Relaxed point defects in Pb8CdB6O18 (R-3)

Each is one defect in a periodic cell, named by the atoms that it adds and removes. Nearby atoms may have rearranged, and its site needn't be the most stable one. Unless it was free, the lattice is the bulk crystal's, which may come from another functional.

Cd in place of one O atom (B12Cd3O35Pb16, charge +2), relaxed in r2SCAN:
66
Lattice="-4.8315 -8.3685 0 -9.6631 0 0 0 -5.579 -12.5863" pbc="T T T"
Cd -9.686 -5.592 -12.506
O -5.569 -12.184 -11.362
O -11.811 -12.028 -11.264
O -9.538 -8.937 -11.259
O -7.936 -12.557 -11.065
O -1.204 -6.953 -11.089
O -7.953 -5.857 -11.125
Pb -3.886 -10.582 -11.019
Pb -7.386 -8.178 -11.017
Pb -3.492 -6.414 -11.009
B -6.792 -11.822 -10.858
B -10.656 -8.271 -10.759
B -6.947 -4.974 -10.83
O -6.905 -10.62 -10.159
O -5.832 -5.391 -10.115
O -11.561 -8.979 -9.993
Pb -9.764 -11.174 -9.933
Pb -9.633 -5.691 -8.945
O -13.667 -11.28 -8.835
O -7.901 -7.772 -8.841
O -3.14 -6.263 -8.748
B -12.58 -11.741 -8.097
B -8.828 -8.492 -8.094
B -3.093 -5.02 -8.136
Pb -6.344 -10.59 -8.002
Pb -5.892 -6.055 -7.975
O -8.653 -9.832 -7.856
O -1.879 -4.412 -7.901
Pb -12.068 -8.598 -7.82
O -11.561 -10.908 -7.717
O -7.726 -4.716 -7.746
O -4.273 -4.423 -7.738
O -9.938 -7.8 -7.618
Cd -9.754 -11.103 -6.348
Cd -6.409 -8.325 -5.894
O -2.917 -2.975 -5.06
O -10.214 -9.45 -4.848
Pb -2.496 -5.649 -4.779
O -5.797 -4.115 -4.759
O -4.627 -6.224 -4.623
Pb -8.06 -3.692 -4.57
O -12.583 -9.782 -4.507
Pb -8.91 -7.536 -4.532
B -11.448 -9.042 -4.399
B -5.734 -5.44 -4.366
B -1.902 -2.699 -4.375
O -11.527 -7.773 -3.788
O -6.83 -5.99 -3.724
O -0.861 -2.599 -3.668
Pb -4.677 -8.427 -3.298
O -2.701 -5.083 -2.573
Pb -4.77 -2.715 -2.614
O -8.663 -8.495 -2.48
O -7.639 -3.434 -2.309
B -3.757 -5.689 -1.904
B -7.546 -8.96 -1.797
B -7.713 -2.179 -1.739
O -3.675 -7.047 -1.568
O -4.874 -4.973 -1.552
O -6.48 -8.136 -1.522
Pb -11.064 -7.573 -1.452
O -6.555 -1.465 -1.5
Pb -7.013 -5.783 -1.428
O -2.71 -1.919 -1.398
O -8.95 -1.649 -1.398
Pb -10.578 -3.338 -1.289

Cd in place of one O atom (B12Cd3O35Pb16, charge +4), loosely relaxed in r2SCAN:
66
Lattice="-4.8315 -8.3685 0 -9.6631 0 0 0 -5.579 -12.5863" pbc="T T T"
Cd -0.006 -5.535 -12.486
O -9.459 -8.934 -11.311
O -11.685 -11.956 -11.221
O -7.86 -5.779 -11.184
O -7.853 -12.293 -11.125
Pb -7.309 -8.099 -11.054
O -5.451 -12.258 -11.028
Pb -3.836 -10.542 -11.01
O -10.726 -6.903 -11.042
Pb -3.351 -6.187 -11.019
B -10.546 -8.235 -10.808
B -6.848 -4.923 -10.847
B -6.671 -11.702 -10.726
O -11.498 -8.967 -10.091
O -5.728 -5.38 -10.143
Pb -9.698 -11.114 -10.004
O -6.737 -10.487 -10.03
Pb -9.666 -5.512 -8.986
O -13.539 -11.003 -8.76
O -7.729 -7.764 -8.815
O -2.767 -6.009 -8.804
B -12.46 -11.561 -8.096
B -8.684 -8.432 -8.07
B -2.922 -4.831 -8.089
Pb -11.926 -8.529 -8.008
Pb -5.904 -5.984 -8.019
Pb -6.254 -10.316 -7.899
O -7.586 -4.56 -7.877
O -9.888 -7.784 -7.793
O -1.773 -4.114 -7.76
O -4.171 -4.42 -7.694
O -11.455 -10.747 -7.613
O -8.449 -9.69 -7.563
Cd -4.576 -8.326 -6.328
Cd -4.831 -2.826 -6.324
O -4.738 -6.608 -4.894
O -5.699 -4.394 -4.782
Pb -7.955 -3.503 -4.78
O -3.023 -2.196 -4.791
O -10.616 -9.802 -4.722
O -12.976 -9.362 -4.728
Pb -2.638 -5.645 -4.729
Pb -8.88 -8.167 -4.627
B -11.672 -8.955 -4.499
B -5.801 -5.734 -4.5
B -1.97 -2.682 -4.294
O -11.359 -7.674 -4.014
O -6.846 -6.288 -3.806
O -0.916 -3.197 -3.827
Pb -5.216 -8.5 -3.164
O -3.105 -5.105 -2.599
Pb -4.963 -2.918 -2.551
O -7.706 -3.34 -2.536
O -8.828 -8.527 -2.374
B -4.088 -5.816 -1.934
B -7.869 -2.139 -1.866
O -3.915 -7.208 -1.781
B -7.719 -9.031 -1.697
O -2.735 -2.021 -1.56
O -6.741 -1.42 -1.551
Pb -11.155 -7.606 -1.536
Pb -7.371 -5.861 -1.547
O -9.139 -1.692 -1.505
O -5.198 -5.185 -1.44
Pb -10.653 -3.454 -1.32
O -6.747 -8.146 -1.239

Cd in place of one O atom (B12Cd3O35Pb16, charge -2), loosely relaxed in r2SCAN:
66
Lattice="-4.8315 -8.3685 0 -9.6631 0 0 0 -5.579 -12.5863" pbc="T T T"
O -7.876 -5.877 -11.378
O -5.485 -12.26 -11.221
O -11.715 -12.07 -11.085
O -9.421 -8.897 -11.085
Pb -7.279 -8.108 -11.06
O -7.868 -12.613 -11.043
Pb -3.772 -10.605 -11.037
O -10.758 -6.896 -10.992
Pb -3.479 -6.452 -11.012
B -6.836 -5.081 -10.953
B -6.732 -11.862 -10.803
B -10.582 -8.237 -10.731
O -5.751 -5.678 -10.359
O -6.894 -10.662 -10.132
O -11.592 -8.949 -10.096
Pb -9.617 -11.144 -9.825
Pb -9.514 -5.594 -9.041
O -7.756 -7.644 -8.888
O -13.534 -11.047 -8.79
O -3.271 -6.311 -8.724
B -8.725 -8.349 -8.166
B -3.011 -5.075 -8.13
B -12.517 -11.614 -8.008
Pb -6.248 -10.644 -7.88
Pb -12.023 -8.571 -7.865
O -1.712 -4.674 -7.903
O -11.363 -10.894 -7.796
O -8.559 -9.671 -7.847
O -9.889 -7.666 -7.846
Pb -5.947 -6.04 -7.82
O -4.059 -4.269 -7.765
O -7.883 -4.487 -7.453
Cd -9.631 -11.019 -6.277
Cd -6.633 -8.504 -5.852
O -12.716 -9.878 -4.952
O -5.926 -4.144 -4.918
O -3.005 -3.057 -4.898
O -10.356 -9.369 -4.844
Pb -2.39 -5.393 -4.684
Pb -8.217 -3.761 -4.74
B -1.904 -2.291 -4.675
B -11.658 -9.122 -4.523
Pb -8.933 -7.363 -4.45
O -4.553 -6.059 -4.424
B -5.74 -5.388 -4.361
O -0.919 -2.647 -3.813
O -11.989 -8.007 -3.737
O -6.818 -5.988 -3.704
Pb -4.674 -8.408 -3.543
Pb -4.701 -2.66 -2.72
O -8.693 -8.635 -2.462
O -7.649 -3.401 -2.451
O -2.769 -5.023 -2.415
B -7.561 -8.999 -1.759
B -3.854 -5.658 -1.814
B -7.707 -2.168 -1.829
Pb -11.056 -7.537 -1.659
Pb -10.575 -3.398 -1.637
O -6.584 -8.091 -1.455
O -3.735 -6.993 -1.488
Pb -7.12 -5.706 -1.495
O -4.983 -4.937 -1.498
O -8.941 -1.632 -1.505
O -6.535 -1.499 -1.541
O -2.659 -1.961 -1.359
Cd -0.054 -0.032 -0.016

Cd in place of one O atom (B12Cd3O35Pb16, charge -4), relaxed in r2SCAN:
66
Lattice="-4.8315 -8.3685 0 -9.6631 0 0 0 -5.579 -12.5863" pbc="T T T"
Cd -9.636 -5.585 -12.372
O -8.701 -11.729 -11.984
O -11.519 -12.641 -11.681
Cd -5.126 -11.459 -11.611
O -10.983 -7.4 -11.452
B -7.536 -11.416 -11.4
Pb -3.459 -6.347 -11.221
O -7.846 -6.281 -11.067
B -6.777 -5.414 -10.96
O -9.395 -9.032 -10.698
B -10.654 -8.486 -10.711
Pb -7.282 -8.389 -10.736
Pb -4.254 -9.141 -10.366
O -5.743 -5.741 -10.077
O -7.391 -11.35 -10.043
O -11.575 -9.225 -9.966
Pb -9.994 -11.418 -9.922
O -2.844 -6.184 -8.977
Pb -9.631 -5.599 -8.773
O -7.779 -7.826 -8.554
B -2.977 -5.08 -8.165
B -8.85 -8.532 -8.016
Pb -6.316 -10.612 -7.942
Pb -5.7 -6.423 -7.923
O -8.749 -9.871 -7.812
O -7.441 -4.974 -7.75
O -4.215 -4.561 -7.842
Pb -12.125 -8.805 -7.671
O -9.987 -7.801 -7.702
O -11.538 -11.05 -7.585
O -1.839 -4.546 -7.584
B -7.714 -3.621 -7.584
O -9.022 -3.299 -7.403
Cd -4.762 -2.902 -6.312
O -12.58 -9.716 -4.89
O -10.186 -9.534 -4.884
O -4.262 -5.919 -4.898
O -2.945 -3.047 -4.917
O -5.864 -4.115 -4.774
O -6.892 -9.201 -4.746
Pb -8.643 -7.73 -4.69
Pb -2.142 -5.236 -4.696
B -11.432 -8.992 -4.58
B -5.541 -5.449 -4.607
Pb -8.197 -3.523 -4.546
B -1.983 -2.174 -4.467
O -6.452 -6.359 -4.159
O -11.505 -7.757 -4.013
O -0.893 -2.661 -3.747
Pb -4.821 -8.133 -3.584
Pb -4.893 -2.655 -2.684
O -8.717 -8.306 -2.511
O -2.707 -4.81 -2.473
O -7.487 -3.059 -2.391
B -3.794 -5.534 -1.995
B -7.584 -8.815 -1.909
O -3.659 -6.886 -1.781
O -4.984 -4.897 -1.769
B -7.679 -1.876 -1.689
O -6.493 -8.03 -1.646
O -2.769 -1.788 -1.564
Pb -7.216 -5.728 -1.462
Pb -10.667 -3.144 -1.469
Pb -11.041 -7.267 -1.448
O -8.951 -1.472 -1.373
O -6.546 -1.173 -1.34

Cd in place of one O atom (B12Cd3O35Pb16, charge +3, atomic moments summing to 0.7 μB), relaxed in r2SCAN:
66
Lattice="-4.8315 -8.3685 0 -9.6631 0 0 0 -5.579 -12.5863" pbc="T T T"
Cd -9.684 -5.571 -12.476
O -11.748 -11.987 -11.25
O -9.487 -8.976 -11.335
O -7.887 -5.826 -11.207
O -7.889 -12.423 -11.115
O -5.481 -12.253 -11.126
Pb -7.34 -8.158 -11.056
O -10.812 -6.986 -11.1
Pb -3.864 -10.564 -11.007
Pb -3.438 -6.29 -11.042
B -6.89 -4.953 -10.873
B -6.721 -11.759 -10.797
B -10.579 -8.297 -10.799
O -5.772 -5.398 -10.167
O -6.819 -10.536 -10.136
Pb -9.711 -11.152 -9.991
O -11.451 -9.032 -10.002
Pb -9.66 -5.599 -8.978
O -7.868 -7.749 -8.874
O -13.587 -11.043 -8.785
O -3.009 -6.18 -8.813
B -12.549 -11.612 -8.067
B -8.776 -8.436 -8.083
B -3.022 -4.98 -8.114
Pb -5.947 -6.026 -8.017
Pb -6.339 -10.476 -7.933
Pb -11.966 -8.537 -7.917
O -7.708 -4.614 -7.856
O -1.829 -4.346 -7.823
O -8.598 -9.755 -7.749
O -4.225 -4.455 -7.694
O -9.889 -7.735 -7.613
O -11.566 -10.822 -7.516
Cd -9.668 -11.172 -6.342
Cd -4.741 -8.341 -6.187
O -7.771 -10.498 -4.875
Pb -7.942 -3.462 -4.778
O -10.483 -9.697 -4.733
Pb -8.781 -8.082 -4.673
O -4.679 -6.465 -4.704
Pb -2.572 -5.59 -4.708
O -5.666 -4.267 -4.735
O -12.847 -9.356 -4.557
B -11.558 -8.899 -4.433
B -5.766 -5.608 -4.423
B -1.904 -2.609 -4.341
O -11.259 -7.597 -3.983
O -6.887 -6.129 -3.823
O -0.874 -3.137 -3.834
Pb -5.1 -8.455 -3.153
Pb -4.904 -2.834 -2.592
O -2.949 -5.082 -2.537
O -7.641 -3.316 -2.511
O -8.763 -8.471 -2.414
B -3.983 -5.781 -1.936
B -7.804 -2.104 -1.866
B -7.662 -8.973 -1.733
O -3.823 -7.169 -1.74
Pb -7.31 -5.798 -1.556
O -2.673 -1.963 -1.593
O -6.675 -1.368 -1.592
Pb -11.099 -7.54 -1.526
O -5.124 -5.143 -1.54
O -9.074 -1.668 -1.494
O -6.69 -8.095 -1.269
Pb -10.623 -3.424 -1.333

Cd in place of one O atom (B12Cd3O35Pb16, charge +1, atomic moments summing to 0.5 μB), loosely relaxed in r2SCAN:
66
Lattice="-4.8315 -8.3685 0 -9.6631 0 0 0 -5.579 -12.5863" pbc="T T T"
Cd -9.682 -5.597 -12.537
O -5.568 -12.206 -11.334
O -11.813 -12.006 -11.217
O -9.55 -8.896 -11.228
O -7.932 -5.851 -11.174
O -7.94 -12.565 -11.043
Pb -3.902 -10.571 -11.045
Pb -7.392 -8.163 -11.017
O -1.206 -6.902 -11.038
Pb -3.513 -6.405 -11.007
B -6.795 -11.827 -10.85
B -10.678 -8.235 -10.75
B -6.943 -4.967 -10.832
O -6.908 -10.615 -10.172
O -5.843 -5.395 -10.1
O -11.62 -8.947 -10.037
Pb -9.773 -11.165 -9.904
Pb -9.647 -5.659 -8.961
O -13.656 -11.195 -8.823
O -7.876 -7.746 -8.836
O -3.211 -6.269 -8.731
B -12.576 -11.696 -8.103
B -8.835 -8.451 -8.111
B -3.11 -5.026 -8.122
Pb -6.363 -10.615 -7.98
Pb -5.915 -6.006 -7.92
O -1.873 -4.475 -7.875
O -11.507 -10.893 -7.791
O -8.67 -9.785 -7.844
Pb -12.089 -8.591 -7.83
O -4.266 -4.366 -7.754
O -9.965 -7.751 -7.707
O -7.765 -4.656 -7.712
Cd -9.765 -11.047 -6.32
Cd -6.417 -8.372 -5.869
O -2.892 -2.962 -5.098
O -10.281 -9.381 -4.825
O -5.824 -4.139 -4.83
O -12.638 -9.901 -4.701
Pb -2.371 -5.698 -4.718
Pb -8.092 -3.788 -4.61
B -11.564 -9.102 -4.451
Pb -8.869 -7.461 -4.472
O -4.541 -6.169 -4.532
B -5.684 -5.431 -4.36
B -1.883 -2.7 -4.397
O -11.843 -7.901 -3.757
O -6.771 -6.006 -3.711
O -0.862 -2.643 -3.657
Pb -4.614 -8.416 -3.387
Pb -4.724 -2.674 -2.645
O -8.619 -8.623 -2.497
O -2.66 -5.103 -2.515
O -7.625 -3.455 -2.352
B -3.746 -5.678 -1.856
B -7.505 -9.016 -1.77
B -7.689 -2.211 -1.758
O -6.487 -8.145 -1.491
Pb -11.054 -7.566 -1.517
O -13.331 -7.021 -1.496
O -4.858 -4.939 -1.534
O -6.521 -1.501 -1.542
Pb -6.978 -5.778 -1.429
O -8.912 -1.69 -1.375
Pb -10.536 -3.393 -1.297
O -2.654 -1.971 -1.339

Cd in place of one O atom (B12Cd3O35Pb16, charge -1, atomic moments summing to 0.5 μB), loosely relaxed in r2SCAN:
66
Lattice="-4.8315 -8.3685 0 -9.6631 0 0 0 -5.579 -12.5863" pbc="T T T"
O -7.884 -5.851 -11.252
O -5.48 -12.274 -11.213
O -7.867 -12.595 -11.065
O -11.69 -12.052 -11.105
Pb -3.771 -10.614 -11.075
O -9.426 -8.911 -11.066
O -10.778 -6.925 -11.068
Pb -7.308 -8.113 -11.04
Pb -3.443 -6.435 -10.985
B -6.727 -11.854 -10.823
B -10.601 -8.256 -10.756
B -6.846 -5.045 -10.843
O -6.883 -10.64 -10.172
O -5.777 -5.592 -10.162
O -11.624 -8.946 -10.123
Pb -9.619 -11.171 -9.864
Pb -9.592 -5.639 -9.036
O -13.507 -11.083 -8.834
O -7.754 -7.686 -8.849
O -3.064 -6.243 -8.735
B -12.445 -11.662 -8.137
B -8.723 -8.403 -8.145
B -2.981 -4.999 -8.118
Pb -6.176 -10.548 -7.957
Pb -12.034 -8.624 -7.87
O -9.919 -7.761 -7.867
O -1.737 -4.451 -7.86
O -11.352 -10.896 -7.806
O -8.519 -9.716 -7.8
Pb -5.874 -6.056 -7.837
O -7.693 -4.62 -7.781
O -4.129 -4.331 -7.76
Cd -9.637 -11.027 -6.269
Cd -6.843 -8.613 -5.677
O -12.727 -9.841 -4.923
O -10.359 -9.331 -4.861
O -5.919 -4.138 -4.914
O -2.993 -3.115 -4.909
Pb -2.425 -5.439 -4.695
Pb -8.219 -3.71 -4.705
B -1.898 -2.372 -4.621
B -11.654 -9.089 -4.514
O -4.585 -6.098 -4.487
Pb -8.992 -7.25 -4.415
B -5.754 -5.394 -4.376
O -0.903 -2.737 -3.785
O -11.992 -7.983 -3.72
O -6.832 -5.97 -3.7
Pb -4.682 -8.396 -3.531
Pb -4.712 -2.634 -2.713
O -8.706 -8.588 -2.472
O -7.669 -3.39 -2.481
O -2.752 -5.046 -2.449
B -7.576 -8.966 -1.774
B -3.841 -5.654 -1.832
B -7.721 -2.169 -1.829
Pb -11.089 -7.538 -1.619
Pb -10.605 -3.39 -1.595
O -6.578 -8.083 -1.462
O -3.745 -6.988 -1.484
Pb -7.094 -5.715 -1.483
O -4.96 -4.914 -1.525
O -8.95 -1.636 -1.486
O -6.548 -1.505 -1.53
O -2.697 -1.933 -1.378
Cd -0.029 -0.027 -0.02

Cd in place of one O atom (B12Cd3O35Pb16, charge -3, atomic moments summing to 0.5 μB), relaxed in r2SCAN:
66
Lattice="-4.8315 -8.3685 0 -9.6631 0 0 0 -5.579 -12.5863" pbc="T T T"
Cd -0.022 -5.57 -12.517
O -8.499 -11.555 -11.999
O -11.602 -12.438 -11.563
Cd -4.978 -11.414 -11.649
O -1.355 -7.252 -11.354
B -7.427 -11.442 -11.25
Pb -3.539 -6.317 -11.191
O -7.898 -6.155 -11.18
B -6.864 -5.267 -10.939
O -9.425 -8.95 -10.782
Pb -7.329 -8.261 -10.822
B -10.686 -8.408 -10.723
Pb -4.281 -9.107 -10.276
Pb -10.073 -11.319 -9.991
O -11.59 -9.195 -10.012
O -5.855 -5.655 -10.048
O -7.234 -11.364 -9.94
O -2.793 -6.101 -8.998
Pb -9.828 -5.709 -8.922
O -7.829 -7.722 -8.662
B -8.85 -8.459 -8.056
B -2.967 -5.033 -8.143
Pb -5.903 -6.244 -7.891
O -11.485 -11.081 -7.77
Pb -6.289 -10.587 -7.819
O -10.026 -7.769 -7.788
O -4.202 -4.527 -7.829
O -8.673 -9.764 -7.743
O -7.73 -4.865 -7.744
Pb -12.186 -8.875 -7.622
O -1.809 -4.539 -7.534
B -7.771 -3.503 -7.513
O -13.71 -11.284 -6.966
Cd -4.74 -2.886 -6.342
O -10.16 -9.528 -4.942
O -4.279 -5.987 -4.886
O -5.905 -4.191 -4.908
O -2.954 -3.096 -4.894
O -6.855 -9.257 -4.809
Pb -8.593 -7.792 -4.763
Pb -2.163 -5.284 -4.774
O -12.524 -9.784 -4.673
B -5.548 -5.49 -4.61
Pb -8.247 -3.589 -4.563
B -11.38 -9.032 -4.503
B -1.979 -2.222 -4.477
O -6.445 -6.356 -4.033
O -11.425 -7.789 -3.926
O -0.896 -2.693 -3.737
Pb -4.779 -8.252 -3.616
Pb -4.925 -2.713 -2.707
O -8.676 -8.323 -2.561
O -2.586 -4.978 -2.485
O -7.513 -3.257 -2.281
B -3.714 -5.622 -2.006
B -7.595 -8.922 -1.945
O -3.661 -6.982 -1.772
O -4.87 -4.922 -1.767
O -6.453 -8.21 -1.686
B -7.684 -2.023 -1.677
Pb -7.084 -5.843 -1.605
O -2.86 -1.886 -1.585
Pb -11.023 -7.398 -1.531
Pb -10.685 -3.204 -1.485
O -8.944 -1.552 -1.401
O -6.538 -1.303 -1.377

B in place of one O atom (B13Cd2O35Pb16, charge +1), loosely relaxed in r2SCAN:
66
Lattice="-4.8315 -8.3685 0 -9.6631 0 0 0 -5.579 -12.5863" pbc="T T T"
B -5.635 -11.622 -12.453
Cd -14.387 -13.782 -12.397
B -6.8 -11.524 -11.227
O -7.818 -12.441 -11.079
O -9.359 -9.059 -11.05
Pb -7.249 -8.186 -11.076
O -10.676 -7.046 -11.144
O -7.757 -5.883 -11.06
O -11.489 -12.116 -11.047
Pb -3.283 -6.334 -11.017
Pb -3.543 -10.677 -10.935
B -10.51 -8.353 -10.763
B -6.69 -5.099 -10.716
O -6.549 -10.594 -10.232
O -11.529 -9.029 -10.07
O -5.595 -5.617 -10.044
Pb -9.565 -11.247 -9.823
Pb -9.543 -5.677 -8.957
O -13.486 -11.402 -8.837
O -7.633 -7.883 -8.829
O -2.794 -6.208 -8.779
B -12.394 -11.853 -8.089
B -8.628 -8.552 -8.146
B -2.866 -5.019 -8.058
Pb -6.184 -10.466 -7.962
O -8.48 -9.869 -7.77
Pb -11.935 -8.624 -7.849
O -9.788 -7.856 -7.81
Pb -5.731 -6.253 -7.85
O -7.527 -4.828 -7.765
O -1.698 -4.337 -7.776
O -11.416 -10.975 -7.699
O -4.084 -4.563 -7.6
Cd -4.826 -2.827 -6.29
O -4.753 -6.165 -4.865
O -10.325 -9.52 -4.818
O -6.934 -9.22 -4.84
Pb -8.716 -7.798 -4.846
O -12.728 -9.539 -4.709
Pb -2.65 -5.297 -4.685
O -5.965 -4.097 -4.713
Pb -8.277 -3.412 -4.72
O -3.201 -2.977 -4.701
B -11.524 -8.915 -4.467
B -2.103 -2.176 -4.458
B -5.866 -5.445 -4.449
O -11.485 -7.656 -3.889
O -6.864 -6.12 -3.772
O -0.98 -2.696 -3.828
Pb -4.962 -8.321 -3.617
Pb -4.855 -2.731 -2.792
O -8.762 -8.178 -2.536
O -3.455 -4.822 -2.507
O -7.962 -3.269 -2.463
B -7.694 -8.769 -1.842
B -4.074 -5.771 -1.775
B -7.944 -2.045 -1.806
O -3.717 -7.063 -1.69
Pb -7.787 -5.896 -1.699
O -2.838 -1.761 -1.697
Pb -11.123 -7.58 -1.623
Pb -10.714 -3.171 -1.581
O -6.757 -1.376 -1.624
O -6.733 -7.939 -1.322
O -9.137 -1.541 -1.316
O -5.259 -5.371 -1.021

B in place of one O atom (B13Cd2O35Pb16, charge +3), loosely relaxed in r2SCAN:
66
Lattice="-4.8315 -8.3685 0 -9.6631 0 0 0 -5.579 -12.5863" pbc="T T T"
B -5.78 -11 -12.498
O -7.507 -12.357 -11.058
O -8.015 -5.549 -11.095
B -6.703 -11.295 -11.032
Pb -7.359 -7.902 -10.976
O -10.703 -6.856 -11.012
Pb -3.309 -6.236 -10.968
O -11.433 -11.973 -10.871
O -9.5 -8.931 -10.935
Pb -3.436 -10.501 -10.849
B -10.626 -8.203 -10.715
B -6.821 -4.966 -10.708
O -5.824 -5.75 -10.156
O -6.524 -10.356 -10.092
O -11.776 -8.793 -10.139
Pb -9.503 -11.09 -9.733
Pb -9.621 -5.591 -8.869
O -13.475 -11.139 -8.779
O -7.838 -7.621 -8.771
O -2.812 -6.096 -8.753
B -12.354 -11.662 -8.129
B -8.758 -8.39 -8.079
B -2.932 -4.898 -8.06
O -11.3 -10.806 -7.854
Pb -5.822 -6.149 -7.875
Pb -6.198 -10.352 -7.775
Pb -12.081 -8.538 -7.794
O -9.965 -7.774 -7.766
O -7.515 -4.621 -7.781
O -4.195 -4.427 -7.754
O -8.485 -9.671 -7.654
O -1.801 -4.216 -7.662
Cd -4.856 -2.831 -6.299
O -12.713 -9.696 -4.864
O -6.769 -9.411 -4.854
Pb -8.583 -8.019 -4.921
O -4.668 -6.296 -4.939
Pb -2.574 -5.391 -4.781
O -5.91 -4.242 -4.762
Pb -8.238 -3.606 -4.807
O -3.17 -3.096 -4.762
O -10.314 -9.628 -4.728
B -11.552 -9.06 -4.463
B -5.784 -5.588 -4.516
B -2.021 -2.378 -4.495
O -0.936 -2.995 -3.9
O -11.645 -7.841 -3.809
O -6.773 -6.308 -3.848
Pb -4.83 -8.439 -3.743
Pb -4.828 -2.84 -2.861
O -8.629 -8.32 -2.567
O -7.832 -3.481 -2.552
O -3.345 -4.998 -2.547
Pb -7.847 -6.118 -1.901
B -7.874 -2.282 -1.87
B -7.584 -8.932 -1.835
B -3.935 -5.85 -1.741
Pb -10.681 -3.433 -1.67
O -2.709 -1.916 -1.726
Pb -11.095 -7.801 -1.597
O -6.715 -1.587 -1.597
O -13.371 -7.096 -1.37
O -9.101 -1.794 -1.45
O -6.69 -8.057 -1.244
O -5.216 -5.274 -1.023
Cd -9.664 -0.181 -0.05

B in place of one O atom (B13Cd2O35Pb16, charge +5), loosely relaxed in r2SCAN:
66
Lattice="-4.8315 -8.3685 0 -9.6631 0 0 0 -5.579 -12.5863" pbc="T T T"
B -5.998 -11.203 -12.509
B -6.881 -11.149 -11.01
Pb -7.407 -7.787 -11
Pb -3.249 -6.25 -10.994
O -7.956 -5.317 -11.05
Pb -3.4 -10.612 -10.878
O -10.463 -6.996 -10.936
O -7.964 -11.94 -10.8
O -9.611 -9.213 -10.665
B -6.684 -4.982 -10.657
O -11.17 -11.98 -10.642
B -10.67 -8.311 -10.6
O -6.326 -10.202 -10.251
O -5.777 -5.945 -10.261
O -11.937 -8.7 -10.162
Pb -9.547 -11.055 -9.539
O -2.775 -6.047 -8.754
Pb -9.547 -5.588 -8.811
O -13.429 -11.122 -8.72
O -7.774 -7.615 -8.717
B -12.288 -11.669 -8.156
B -8.757 -8.422 -8.181
B -2.881 -4.788 -8.204
O -4.196 -4.255 -8.055
O -11.191 -10.798 -7.96
O -8.522 -9.803 -7.997
Pb -5.752 -6.188 -7.875
Pb -6.118 -10.259 -7.838
Pb -12.098 -8.504 -7.759
O -9.94 -7.846 -7.791
O -7.41 -4.62 -7.815
O -1.79 -4.09 -7.789
Cd -4.833 -2.875 -6.25
O -6.833 -9.416 -5.081
O -4.67 -6.322 -5.078
O -12.699 -9.708 -5.016
Pb -8.592 -7.992 -4.877
O -10.304 -9.633 -4.756
O -5.918 -4.274 -4.81
Pb -8.25 -3.613 -4.807
O -3.16 -3.136 -4.768
Pb -2.592 -5.463 -4.693
B -5.754 -5.614 -4.552
B -2.044 -2.347 -4.58
B -11.561 -9.091 -4.517
O -0.932 -2.823 -3.911
Pb -4.855 -8.495 -3.849
O -11.702 -7.917 -3.798
O -6.664 -6.349 -3.797
Pb -4.865 -2.859 -2.819
O -3.521 -5.055 -2.562
O -7.728 -3.434 -2.601
O -8.567 -8.279 -2.543
Pb -7.891 -6.065 -1.962
B -7.843 -2.304 -1.818
B -7.605 -8.877 -1.698
B -4.036 -5.927 -1.719
Pb -10.749 -3.41 -1.726
Pb -11.115 -7.809 -1.6
O -2.723 -1.862 -1.6
O -13.409 -7.176 -1.395
O -9.091 -1.885 -1.386
O -6.709 -1.61 -1.431
O -6.817 -7.996 -0.954
O -5.233 -5.382 -0.881
Cd -9.647 -0.231 -0.068

B in place of one O atom (B13Cd2O35Pb16, charge -1), loosely relaxed in r2SCAN:
66
Lattice="-4.8315 -8.3685 0 -9.6631 0 0 0 -5.579 -12.5863" pbc="T T T"
O -7.773 -6.081 -11.279
O -11.232 -12.493 -11.088
O -5.509 -12.42 -11.071
O -7.901 -12.272 -11.14
Pb -3.935 -10.512 -11.134
O -10.768 -6.887 -11.128
Pb -3.372 -6.26 -11.068
B -6.675 -11.673 -10.951
O -9.59 -8.95 -10.994
B -10.723 -8.21 -10.755
B -6.645 -5.411 -10.777
Pb -7.403 -8.192 -10.734
B -6.238 -10.117 -10.37
O -11.846 -8.78 -10.169
O -5.795 -6.213 -10.012
Pb -9.71 -11.167 -9.928
Pb -9.77 -5.459 -8.984
O -13.506 -11.281 -8.881
O -2.809 -6.024 -8.881
O -7.957 -7.565 -8.631
B -12.421 -11.714 -8.158
B -2.98 -4.841 -8.176
B -8.883 -8.367 -7.962
Pb -6.172 -10.2 -7.916
Pb -12.209 -8.603 -7.93
O -10.138 -7.835 -7.754
O -7.521 -4.68 -7.811
O -4.254 -4.43 -7.827
O -1.86 -4.121 -7.83
O -11.449 -10.815 -7.748
Pb -5.891 -6.196 -7.741
O -8.501 -9.603 -7.519
Cd -9.655 -11.141 -6.335
O -12.673 -9.653 -4.768
O -10.278 -9.57 -4.752
O -4.546 -6.099 -4.756
O -5.924 -4.138 -4.827
Pb -8.216 -3.522 -4.761
O -3.116 -3.069 -4.81
Pb -8.636 -7.89 -4.713
Pb -2.408 -5.311 -4.72
O -6.876 -9.304 -4.568
B -5.735 -5.454 -4.473
B -11.497 -9 -4.449
B -2.041 -2.303 -4.418
O -11.548 -7.766 -3.828
O -6.744 -6.165 -3.84
O -0.946 -2.923 -3.823
Pb -4.813 -8.309 -3.577
Pb -4.831 -2.794 -2.734
O -8.704 -8.327 -2.458
O -2.838 -5.025 -2.475
O -7.71 -3.358 -2.525
B -7.795 -2.137 -1.863
B -7.596 -8.887 -1.834
B -3.873 -5.702 -1.845
Pb -11.081 -7.57 -1.559
Pb -7.193 -5.8 -1.607
O -5.051 -5.043 -1.564
Pb -10.676 -3.334 -1.575
O -2.757 -1.878 -1.576
O -6.632 -1.454 -1.576
O -6.547 -8.083 -1.452
O -3.718 -7.035 -1.521
O -9.029 -1.633 -1.518
Cd -9.607 -0.015 -0.009
